Relaxed structures from a DFT study of the step Cl* + H* → HCl(g) (at two bonded surface atoms (Si-Cl and Si-H)) on otherwise H-covered Si(110)

They can include metastable forms, forms that only their symmetry keeps from distorting, and reference structures, such as a clean host or a free molecule. Many lattices were held, and may come from another functional. Learned potentials proposed many of the starting structures, and made any amorphous part.

A slab (1 Cl, 23 H and 60 Si atoms), relaxed in r2SCAN+rVV10 with the first 24 atoms held:
84
Lattice="11.5311 0 0 0 10.8716 0 0 0 21" pbc="T T F"
H 0 0.499 4.75
H 3.844 0.499 4.75
H 7.687 0.499 4.75
H 1.922 3.578 4.75
H 5.766 3.578 4.75
H 9.609 3.578 4.75
H 0 5.934 4.75
H 3.844 5.934 4.75
H 7.687 5.934 4.75
H 1.922 9.014 4.75
H 5.766 9.014 4.75
H 9.609 9.014 4.75
Si 0 1.359 5.967
Si 3.844 1.359 5.967
Si 7.687 1.359 5.967
Si 1.922 2.718 5.967
Si 5.766 2.718 5.967
Si 9.609 2.718 5.967
Si 0 6.795 5.967
Si 3.844 6.795 5.967
Si 7.687 6.795 5.967
Si 1.922 8.154 5.967
Si 5.766 8.154 5.967
Si 9.609 8.154 5.967
Si 0 -0.001 7.878
Si 3.844 -0.001 7.878
Si 7.687 -0.001 7.878
Si 1.923 4.078 7.878
Si 5.765 4.079 7.88
Si 9.608 4.078 7.878
Si 0 5.432 7.876
Si 3.843 5.436 7.88
Si 7.687 5.436 7.88
Si 1.922 9.513 7.878
Si 5.765 9.512 7.88
Si 9.609 9.513 7.878
Si 0 1.368 9.79
Si 3.844 1.362 9.793
Si 7.687 1.362 9.793
Si 1.923 2.722 9.797
Si 5.765 2.719 9.8
Si 9.607 2.722 9.796
Si 0 6.789 9.793
Si 3.843 6.791 9.802
Si 7.687 6.791 9.801
Si 1.92 8.149 9.791
Si 5.765 8.149 9.796
Si 9.611 8.149 9.791
Si 0 0.012 11.705
Si 1.922 4.077 11.719
Si 5.765 4.084 11.724
Si 9.608 4.077 11.719
Si 0 5.437 11.718
Si 3.84 5.441 11.731
Si 7.691 5.441 11.73
Si 1.913 9.517 11.7
Si 5.765 9.504 11.715
Si 9.618 9.517 11.7
Si 3.842 10.86 11.699
Si 7.689 10.86 11.699
Si 3.83 1.343 13.613
Si 7.701 1.343 13.613
Si 0 1.368 13.624
Si 1.923 2.707 13.628
Si 5.765 2.657 13.595
Si 9.607 2.707 13.628
Si 0 6.816 13.62
Si 3.83 6.823 13.633
Si 7.7 6.822 13.633
Si 5.765 8.147 13.634
Si 1.915 8.166 13.613
Si 9.616 8.165 13.613
H -0.001 0.488 14.832
H 3.851 0.479 14.832
H 7.68 0.479 14.832
H 1.934 3.574 14.844
H 9.597 3.574 14.844
H 0 5.949 14.837
H 1.907 9.044 14.822
H 5.765 9.032 14.837
H 9.623 9.044 14.822
H 3.787 5.97 14.855
H 7.743 5.969 14.854
Cl 5.765 3.779 15.358

A slab (1 Cl, 23 H and 60 Si atoms), relaxed in rev-vdW-DF2 with the first 24 atoms held:
84
Lattice="11.5311 0 0 0 10.8716 0 0 0 21" pbc="T T F"
H 0 0.499 4.75
H 3.844 0.499 4.75
H 7.687 0.499 4.75
H 1.922 3.578 4.75
H 5.766 3.578 4.75
H 9.609 3.578 4.75
H 0 5.934 4.75
H 3.844 5.934 4.75
H 7.687 5.934 4.75
H 1.922 9.014 4.75
H 5.766 9.014 4.75
H 9.609 9.014 4.75
Si 0 1.359 5.967
Si 3.844 1.359 5.967
Si 7.687 1.359 5.967
Si 1.922 2.718 5.967
Si 5.766 2.718 5.967
Si 9.609 2.718 5.967
Si 0 6.795 5.967
Si 3.844 6.795 5.967
Si 7.687 6.795 5.967
Si 1.922 8.154 5.967
Si 5.766 8.154 5.967
Si 9.609 8.154 5.967
Si 0 0.002 7.891
Si 3.844 0.002 7.89
Si 7.687 0.002 7.89
Si 1.923 4.075 7.891
Si 5.765 4.076 7.892
Si 9.608 4.075 7.891
Si 0 5.435 7.889
Si 3.843 5.439 7.893
Si 7.687 5.439 7.893
Si 1.922 9.51 7.891
Si 5.765 9.509 7.893
Si 9.609 9.51 7.891
Si 0 1.366 9.814
Si 3.844 1.36 9.817
Si 7.686 1.36 9.817
Si 1.923 2.724 9.821
Si 5.765 2.723 9.825
Si 9.607 2.724 9.821
Si 0 6.787 9.818
Si 3.844 6.788 9.826
Si 7.687 6.788 9.826
Si 1.92 8.15 9.816
Si 9.611 8.15 9.816
Si 5.765 8.15 9.82
Si 0 0.016 11.741
Si 1.912 9.513 11.735
Si 9.619 9.513 11.735
Si 3.842 10.862 11.732
Si 7.689 10.862 11.732
Si 1.922 4.073 11.756
Si 5.765 4.083 11.761
Si 9.608 4.073 11.756
Si 0 5.44 11.755
Si 3.839 5.446 11.769
Si 7.691 5.446 11.768
Si 5.765 9.499 11.751
Si 5.765 2.652 13.642
Si 3.828 1.335 13.666
Si 7.703 1.335 13.665
Si -0.001 1.363 13.676
Si 1.923 2.711 13.681
Si 9.607 2.712 13.681
Si 0 6.811 13.674
Si 3.83 6.819 13.687
Si 7.701 6.819 13.687
Si 1.914 8.171 13.666
Si 5.765 8.152 13.688
Si 9.617 8.171 13.666
H -0.001 0.464 14.886
H 3.85 0.452 14.886
H 7.681 0.452 14.886
H 1.933 3.596 14.9
H 9.597 3.597 14.9
H 0 5.925 14.893
H 3.785 5.948 14.911
H 7.746 5.948 14.911
H 1.906 9.069 14.877
H 5.765 9.058 14.893
H 9.625 9.069 14.877
Cl 5.765 3.788 15.419

A slab (1 Cl, 23 H and 60 Si atoms), relaxed in PBEsol with the first 24 atoms held:
84
Lattice="11.5311 0 0 0 10.8716 0 0 0 21" pbc="T T F"
H 0 0.499 4.75
H 3.844 0.499 4.75
H 7.687 0.499 4.75
H 1.922 3.578 4.75
H 5.766 3.578 4.75
H 9.609 3.578 4.75
H 0 5.934 4.75
H 3.844 5.934 4.75
H 7.687 5.934 4.75
H 1.922 9.014 4.75
H 5.766 9.014 4.75
H 9.609 9.014 4.75
Si 0 1.359 5.967
Si 3.844 1.359 5.967
Si 7.687 1.359 5.967
Si 1.922 2.718 5.967
Si 5.766 2.718 5.967
Si 9.609 2.718 5.967
Si 0 6.795 5.967
Si 3.844 6.795 5.967
Si 7.687 6.795 5.967
Si 1.922 8.154 5.967
Si 5.766 8.154 5.967
Si 9.609 8.154 5.967
Si 0 -0.001 7.878
Si 3.844 -0.001 7.878
Si 7.687 -0.001 7.878
Si 1.923 4.078 7.878
Si 5.765 4.079 7.881
Si 9.608 4.078 7.878
Si 0 5.433 7.876
Si 3.843 5.436 7.88
Si 7.687 5.436 7.88
Si 1.922 9.513 7.878
Si 5.765 9.512 7.88
Si 9.609 9.513 7.878
Si 0 1.367 9.79
Si 3.844 1.362 9.793
Si 7.687 1.362 9.793
Si 1.923 2.721 9.797
Si 5.765 2.719 9.801
Si 9.608 2.721 9.797
Si 0 6.79 9.793
Si 3.844 6.791 9.801
Si 7.687 6.791 9.801
Si 1.92 8.149 9.792
Si 5.765 8.149 9.796
Si 9.611 8.149 9.792
Si 0 0.011 11.706
Si 1.922 4.076 11.719
Si 5.765 4.085 11.725
Si 9.609 4.076 11.719
Si 0 5.437 11.718
Si 3.839 5.441 11.729
Si 7.691 5.441 11.729
Si 1.913 9.516 11.702
Si 5.765 9.505 11.715
Si 9.617 9.515 11.702
Si 3.842 10.861 11.7
Si 7.688 10.861 11.7
Si 3.829 1.344 13.615
Si 7.702 1.344 13.615
Si 0 1.366 13.624
Si 1.922 2.708 13.628
Si 5.765 2.66 13.599
Si 9.609 2.708 13.628
Si 0 6.815 13.62
Si 3.832 6.82 13.633
Si 7.698 6.82 13.632
Si 5.765 8.147 13.632
Si 1.916 8.163 13.615
Si 9.615 8.163 13.615
H 0 0.478 14.843
H 3.849 0.469 14.843
H 7.682 0.469 14.843
H 0 5.938 14.848
H 5.765 9.041 14.847
H 1.908 9.05 14.834
H 9.622 9.05 14.835
H 1.931 3.583 14.855
H 9.6 3.583 14.855
H 3.8 5.953 14.862
H 7.731 5.952 14.862
Cl 5.765 3.788 15.364

A slab (22 H and 60 Si atoms), relaxed in rev-vdW-DF2 with the first 24 atoms held:
82
Lattice="11.5311 0 0 0 10.8716 0 0 0 20" pbc="T T F"
H 0 0.499 4.75
H 3.844 0.499 4.75
H 7.687 0.499 4.75
H 1.922 3.578 4.75
H 5.766 3.578 4.75
H 9.609 3.578 4.75
H 0 5.934 4.75
H 3.844 5.934 4.75
H 7.687 5.934 4.75
H 1.922 9.014 4.75
H 5.766 9.014 4.75
H 9.609 9.014 4.75
Si 0 1.359 5.967
Si 3.844 1.359 5.967
Si 7.687 1.359 5.967
Si 1.922 2.718 5.967
Si 5.766 2.718 5.967
Si 9.609 2.718 5.967
Si 0 6.795 5.967
Si 3.844 6.795 5.967
Si 7.687 6.795 5.967
Si 1.922 8.154 5.967
Si 5.766 8.154 5.967
Si 9.609 8.154 5.967
Si 3.842 0.006 7.899
Si 7.685 -0.001 7.886
Si 11.529 0.002 7.892
Si 1.925 4.068 7.892
Si 5.766 4.081 7.887
Si 9.614 4.076 7.893
Si 0.01 5.44 7.895
Si 3.839 5.438 7.891
Si 7.69 5.438 7.892
Si 1.921 9.513 7.893
Si 5.761 9.511 7.893
Si 9.608 9.508 7.892
Si 0.003 1.351 9.823
Si 7.687 1.353 9.813
Si 1.925 2.715 9.821
Si 5.756 2.71 9.81
Si 9.612 2.714 9.816
Si 0.01 6.794 9.828
Si 3.832 6.798 9.815
Si 7.678 6.789 9.823
Si 9.611 8.14 9.812
Si 1.927 8.181 9.837
Si 5.755 8.154 9.821
Si 3.842 1.342 9.851
Si 5.733 4.108 11.748
Si 9.6 4.068 11.743
Si 3.802 5.449 11.744
Si 9.643 9.482 11.742
Si 7.71 10.821 11.704
Si 0.01 0.006 11.762
Si 3.897 0.063 11.842
Si 1.906 4.049 11.761
Si 7.687 5.434 11.757
Si 11.529 5.432 11.755
Si 1.957 9.541 11.781
Si 5.764 9.5 11.757
Si 5.545 2.334 13.263
Si 7.635 1.332 13.614
Si 11.511 1.38 13.677
Si 1.961 2.663 13.663
Si 9.56 2.702 13.66
Si 0.008 6.795 13.678
Si 3.842 6.798 13.678
Si 7.687 6.793 13.68
Si 5.768 8.143 13.685
Si 9.614 8.139 13.678
Si 1.925 8.157 13.692
Si 3.749 1.122 14.034
H 7.566 0.451 14.833
H 11.495 0.477 14.885
H 1.901 3.58 14.861
H 9.52 3.582 14.882
H 0.014 5.904 14.894
H 3.852 5.88 14.875
H 7.686 5.886 14.886
H 1.911 9.025 14.923
H 5.773 9.029 14.902
H 9.607 9.043 14.884

A slab (22 H and 60 Si atoms), relaxed in PBEsol with the first 24 atoms held:
82
Lattice="11.5311 0 0 0 10.8716 0 0 0 20" pbc="T T F"
H 0 0.499 4.75
H 3.844 0.499 4.75
H 7.687 0.499 4.75
H 1.922 3.578 4.75
H 5.766 3.578 4.75
H 9.609 3.578 4.75
H 0 5.934 4.75
H 3.844 5.934 4.75
H 7.687 5.934 4.75
H 1.922 9.014 4.75
H 5.766 9.014 4.75
H 9.609 9.014 4.75
Si 0 1.359 5.967
Si 3.844 1.359 5.967
Si 7.687 1.359 5.967
Si 1.922 2.718 5.967
Si 5.766 2.718 5.967
Si 9.609 2.718 5.967
Si 0 6.795 5.967
Si 3.844 6.795 5.967
Si 7.687 6.795 5.967
Si 1.922 8.154 5.967
Si 5.766 8.154 5.967
Si 9.609 8.154 5.967
Si 3.841 0.003 7.885
Si 1.925 4.07 7.879
Si 5.767 4.083 7.877
Si 9.615 4.079 7.879
Si 0.011 5.436 7.881
Si 3.84 5.435 7.878
Si 7.69 5.435 7.879
Si 1.92 9.516 7.879
Si 5.761 9.514 7.879
Si 9.608 9.511 7.879
Si 7.685 10.869 7.873
Si 11.529 10.87 7.878
Si 3.843 1.344 9.823
Si 0.005 1.354 9.796
Si 7.689 1.358 9.788
Si 1.926 2.714 9.797
Si 5.757 2.708 9.792
Si 9.614 2.713 9.791
Si 0.011 6.794 9.802
Si 3.831 6.802 9.789
Si 7.679 6.792 9.798
Si 9.614 8.135 9.785
Si 1.926 8.179 9.811
Si 5.756 8.151 9.794
Si 0.014 0.003 11.722
Si 1.907 4.054 11.724
Si 5.733 4.121 11.714
Si 9.602 4.071 11.709
Si -0.001 5.43 11.719
Si 7.691 5.434 11.721
Si 3.8 5.451 11.708
Si 1.962 9.547 11.739
Si 5.766 9.504 11.715
Si 9.648 9.486 11.7
Si 7.713 10.814 11.661
Si 3.901 0.063 11.801
Si 5.54 2.319 13.175
Si 7.631 1.334 13.547
Si 11.512 1.383 13.622
Si 1.963 2.655 13.606
Si 9.557 2.693 13.605
Si 0.012 6.805 13.623
Si 3.842 6.811 13.624
Si 7.691 6.804 13.626
Si 5.77 8.144 13.628
Si 9.618 8.139 13.622
Si 1.927 8.162 13.636
Si 3.752 1.127 13.963
H 7.543 0.469 14.778
H 11.5 0.489 14.838
H 1.909 3.555 14.818
H 9.511 3.559 14.839
H 0.022 5.928 14.85
H 3.847 5.907 14.832
H 7.694 5.911 14.843
H 9.613 9.035 14.835
H 1.915 9.023 14.874
H 5.773 9.024 14.852
